Relaxed crystal structures

Rb3TiCl4F2 (I4/mmm), relaxed in r2SCAN+rVV10:
{"group": "I4/mmm", "cell": {"a": 7.821, "c": 8.937}, "sites": [["Rb", "2a", 0, 0, 0], ["Rb", "4d", 0, 0.5, 0.25], ["Ti", "2b", 0, 0, 0.5], ["Cl", "8h", 0.2762, 0.2762, 0], ["F", "4e", 0, 0, 0.2921]]}

NaTiF4 (P21/c), relaxed in r2SCAN+rVV10:
{"group": "P2_1/c", "cell": {"a": 5.839, "b": 4.956, "c": 5.728, "beta": 110.26}, "sites": [["Ti", "2a", 0, 0, 0], ["Na", "2d", 0.5, 0, 0.5], ["F", "4e", 0.1139, 0.305, 0.8321], ["F", "4e", 0.3157, 0.8491, 0.1026]]}

TlTiF4 (C2/c), relaxed in r2SCAN+rVV10:
{"group": "I2/a", "cell": {"a": 12.562, "b": 5.243, "c": 5.454, "beta": 85.91}, "sites": [["Ti", "4a", 0, 0, 0], ["Tl", "4e", 0.25, 0.5337, 0], ["F", "8f", 0.9578, 0.3145, 0.1978], ["F", "8f", 0.1417, 0.1189, -0.0634]]}

KTiF3 (I4/mcm), relaxed in r2SCAN+rVV10:
{"group": "I4/mcm", "cell": {"a": 5.754, "c": 8.684}, "sites": [["K", "4b", 0, 0.5, 0.25], ["Ti", "4c", 0, 0, 0], ["F", "4a", 0, 0, 0.25], ["F", "8h", 0.1995, 0.6995, 0]]}

Ti2ClF5 (Amm2), relaxed in r2SCAN+rVV10:
{"group": "Amm2", "cell": {"a": 3.908, "b": 11.65, "c": 5.829}, "sites": [["Ti", "4d", 0, 0.1385, 0], ["Cl", "2a", 0, 0, 0.3102], ["F", "2a", 0, 0, 0.8062], ["F", "4d", 0, 0.267, 0.2116], ["F", "4e", 0.5, 0.141, -0.0092]]}

Ti2ClF5 (Cm), relaxed in r2SCAN+U:
{"group": "Cm", "cell": {"a": 5.924, "b": 11.736, "c": 3.946, "beta": 93.17}, "sites": [["Ti", "4b", 0, 0.141, 0], ["Cl", "2a", 0.3053, 0, 0.0462], ["F", "2a", 0.8185, 0, 0.0065], ["F", "4b", 0.2119, 0.2662, 0.9868], ["F", "4b", 0.488, 0.3552, 0.5]]}

LiTiF4 (I41md), relaxed in r2SCAN+rVV10:
{"group": "I4_1md", "cell": {"a": 6.629, "c": 6.032}, "sites": [["Ti", "4a", 0, 0, 0], ["Li", "4a", 0, 0, 0.5164], ["F", "8b", 0, 0.1958, 0.2536], ["F", "8b", 0, 0.2029, 0.777]]}

CuTiF4 (P21/c), relaxed in r2SCAN+rVV10:
{"group": "P2_1/c", "cell": {"a": 5.343, "b": 4.915, "c": 5.676, "beta": 95.41}, "sites": [["Ti", "2a", 0, 0, 0], ["Cu", "2d", 0.5, 0, 0.5], ["F", "4e", 0.1256, 0.2158, 0.7358], ["F", "4e", 0.3113, 0.8077, 0.061]]}

Ti2Br3F3 (Amm2), relaxed in r2SCAN+rVV10:
{"group": "Amm2", "cell": {"a": 3.885, "b": 13.522, "c": 6.874}, "sites": [["Ti", "4d", 0, 0.1251, 0], ["Br", "2a", 0, 0, 0.2861], ["F", "2a", 0, 0, 0.8507], ["Br", "4d", 0, 0.2971, 0.1549], ["F", "4e", 0.5, 0.1233, 0.9989]]}

TiBr2F (P42/mmc), relaxed in r2SCAN+rVV10:
{"group": "P4_2/mmc", "cell": {"a": 3.848, "c": 12.525}, "sites": [["Ti", "2a", 0, 0, 0], ["F", "2c", 0, 0.5, 0], ["Br", "4i", 0, 0.5, 0.3602]]}

TiCl2F (P42/mmc), relaxed in r2SCAN+rVV10:
{"group": "P4_2/mmc", "cell": {"a": 3.791, "c": 11.263}, "sites": [["Ti", "2a", 0, 0, 0], ["F", "2c", 0, 0.5, 0], ["Cl", "4i", 0, 0.5, 0.3592]]}

TiBrClF (P42mc), relaxed in r2SCAN+rVV10:
{"group": "P4_2mc", "cell": {"a": 3.82, "c": 11.909}, "sites": [["Ti", "2a", 0, 0, 0], ["F", "2c", 0, 0.5, 0.9968], ["Cl", "2c", 0, 0.5, 0.3681], ["Br", "2c", 0, 0.5, 0.6482]]}

TiCl2F (P42/mmc), relaxed in r2SCAN+U:
{"group": "P4_2/mmc", "cell": {"a": 3.811, "c": 11.928}, "sites": [["Ti", "2a", 0, 0, 0], ["F", "2c", 0, 0.5, 0], ["Cl", "4i", 0, 0.5, 0.3657]]}
